Relaxed structures: I41/amd ZrSiO4(100) on I41/amd ScVO4(100)

1 cell of ZrSiO4(100) on 1 of ScVO4(100), with [001] along [001]; the film is strained by +2.6% and +2.1% in the plane and −1.0% along its normal. The learned potential PET-MAD placed the film on the substrate, for up to three pairs of terminations. DFT then relaxed up to 6 Å on each side of the interface, with the rest of the substrate held and the rest of the film rigid, and the same atoms of each slab alone.

The interface (96 O, 12 Sc, 12 Si, 12 V and 12 Zr atoms), relaxed in r2SCAN+rVV10:
144
Lattice="6.1175 0 0 0 6.7749 0 0 0 53.76" pbc="T T F"
O 4.899 3.384 7.401
O 5.814 6.774 7.404
O 3.472 1.291 8.504
O 1.122 2.09 8.501
V 6.099 3.385 8.549
O 1.123 4.68 8.498
O 3.473 5.478 8.5
V 4.614 6.772 8.552
Sc 3.128 3.385 8.724
Sc 1.468 6.772 8.722
O 5.047 3.386 9.932
O 5.665 6.769 9.934
O 2.638 3.387 10.719
O 1.953 6.771 10.72
V 3.06 0 12.022
O 4.147 1.305 12.021
O 0.444 2.082 12.022
V 1.531 3.386 12.022
Sc 4.611 3.388 11.995
O 0.441 4.69 12.023
O 4.147 5.47 12.026
Sc 6.102 6.774 11.997
O 1.966 0 13.319
O 2.622 3.387 13.319
O 5.681 0 14.089
O 5.025 3.387 14.089
Sc 1.529 0 15.398
V 4.588 0 15.398
O 3.495 1.309 15.398
O 1.093 2.079 15.398
V 0 3.387 15.398
Sc 3.059 3.387 15.398
O 1.093 4.696 15.398
O 3.495 5.466 15.398
O 5.681 0 16.707
O 5.025 3.387 16.707
O 1.966 0 17.477
O 2.622 3.387 17.477
Sc 0 0 18.785
V 3.059 0 18.785
O 4.152 1.309 18.785
O 0.436 2.079 18.785
V 1.529 3.387 18.785
Sc 4.588 3.387 18.785
O 0.436 4.696 18.785
O 4.152 5.466 18.785
O 1.966 0 20.094
O 2.622 3.387 20.094
O 5.681 0 20.864
O 5.025 3.387 20.864
Sc 1.522 0.002 22.154
V 4.592 0.001 22.176
O 3.505 1.31 22.162
O 1.084 2.079 22.161
Sc 3.07 3.389 22.153
V 6.116 3.389 22.175
O 1.084 4.699 22.16
O 3.506 5.466 22.162
O 5.677 0.002 23.489
O 5.033 3.39 23.489
O 2.006 0.003 24.208
O 2.583 3.392 24.205
V 3.063 0.004 25.52
O 4.146 1.312 25.544
O 0.449 2.084 25.547
V 1.533 3.392 25.521
O 0.448 4.698 25.547
O 4.146 5.472 25.546
Sc 6.08 0.004 25.606
Sc 4.636 3.392 25.608
O 1.925 0.005 26.811
O 2.674 3.392 26.81
O 5.66 0.006 27.649
O 5.056 3.392 27.65
Zr 1.487 0.006 28.886
Si 4.562 0.005 28.854
O 3.489 1.242 28.866
O 1.109 2.156 28.866
Si 0.036 3.393 28.855
Zr 3.111 3.393 28.886
O 1.109 4.63 28.866
O 3.49 5.543 28.866
O 5.673 0.006 30.071
O 5.043 3.394 30.072
O 1.966 0.006 30.936
O 2.633 3.394 30.936
Zr 0.013 0.006 32.138
Si 3.084 0.006 32.137
O 4.156 1.243 32.136
O 0.442 2.157 32.136
Si 1.514 3.393 32.137
Zr 4.586 3.394 32.138
O 0.443 4.63 32.136
O 4.156 5.544 32.136
O 1.97 0.007 33.34
O 2.628 3.393 33.34
O 5.687 0.006 34.2
O 5.029 3.394 34.2
Zr 1.528 0.006 35.405
Si 4.574 0.006 35.405
O 3.497 1.238 35.406
O 1.103 2.161 35.405
Si 0.025 3.394 35.405
Zr 3.071 3.394 35.405
O 1.103 4.626 35.406
O 3.494 5.551 35.405
O 5.687 0.005 36.61
O 5.029 3.395 36.61
O 1.97 0.007 37.47
O 2.628 3.393 37.47
Zr 0.012 0.006 38.675
Si 3.084 0.006 38.675
O 4.162 1.238 38.676
O 0.435 2.163 38.675
Si 1.515 3.393 38.675
Zr 4.587 3.394 38.675
O 0.438 4.625 38.676
O 4.161 5.548 38.675
O 1.97 0.007 39.88
O 2.628 3.393 39.88
O 5.687 0.006 40.74
O 5.029 3.394 40.74
Zr 1.546 0.007 41.944
Si 4.582 0.005 41.947
O 3.513 1.243 41.94
O 1.086 2.155 41.941
Si 0.015 3.393 41.948
Zr 3.053 3.394 41.943
O 1.086 4.631 41.941
O 3.512 5.542 41.939
O 5.714 0.006 43.151
O 5.001 3.392 43.151
O 2.038 0.005 43.98
O 2.562 3.392 43.981
Zr 0.11 0.004 45.169
Zr 4.484 3.391 45.17
Si 3.061 0.004 45.318
O 4.193 1.218 45.336
O 0.403 2.178 45.336
Si 1.536 3.39 45.317
O 0.404 4.603 45.335
O 4.195 5.567 45.336
O 1.817 0.003 46.354
O 2.778 3.392 46.357

The strained slab of I41/amd ZrSiO4(100) alone (48 O, 12 Si and 12 Zr atoms), relaxed in r2SCAN+rVV10:
72
Lattice="6.1175 0 0 0 6.7749 0 0 0 32" pbc="T T F"
O 5.842 0.006 6.69
O 4.875 3.393 6.691
Si 4.597 0.006 7.729
O 3.462 1.216 7.71
O 1.138 2.184 7.711
Si 0.004 3.394 7.729
O 1.138 4.604 7.71
O 3.462 5.572 7.71
Zr 1.434 0.006 7.867
Zr 3.166 3.394 7.868
O 5.62 0.006 9.062
O 5.098 3.394 9.062
O 1.941 0.007 9.89
O 2.658 3.395 9.89
Si 3.076 0.008 11.092
Zr 6.115 0.007 11.098
O 4.144 1.247 11.097
O 0.455 2.155 11.097
Si 1.524 3.395 11.092
Zr 4.603 3.395 11.098
O 0.456 4.634 11.098
O 4.144 5.543 11.098
O 1.971 0.009 12.3
O 2.629 3.394 12.3
O 5.688 0.007 13.16
O 5.029 3.396 13.16
Zr 1.528 0.008 14.365
Si 4.574 0.007 14.365
O 3.497 1.24 14.365
O 1.103 2.163 14.364
Si 0.026 3.395 14.365
Zr 3.071 3.395 14.365
O 1.103 4.628 14.366
O 3.494 5.552 14.365
O 5.687 0.007 15.57
O 5.029 3.396 15.57
O 1.971 0.009 16.43
O 2.629 3.395 16.43
Zr 0.012 0.008 17.635
Si 3.084 0.008 17.635
O 4.162 1.24 17.636
O 0.435 2.164 17.635
Si 1.515 3.395 17.635
Zr 4.587 3.395 17.635
O 0.439 4.627 17.636
O 4.162 5.55 17.635
O 1.971 0.009 18.84
O 2.629 3.394 18.84
O 5.688 0.007 19.7
O 5.029 3.396 19.7
Zr 1.547 0.008 20.903
Si 4.583 0.006 20.907
O 3.513 1.244 20.899
O 1.087 2.157 20.9
Si 0.016 3.394 20.908
Zr 3.054 3.395 20.903
O 1.086 4.633 20.901
O 3.512 5.543 20.899
O 5.714 0.008 22.111
O 5.001 3.393 22.111
O 2.038 0.007 22.94
O 2.563 3.393 22.941
Zr 0.111 0.005 24.129
Zr 4.485 3.392 24.13
Si 3.062 0.005 24.277
O 4.193 1.219 24.296
O 0.404 2.179 24.296
Si 1.537 3.392 24.277
O 0.405 4.604 24.295
O 4.195 5.568 24.296
O 1.818 0.005 25.314
O 2.779 3.394 25.317
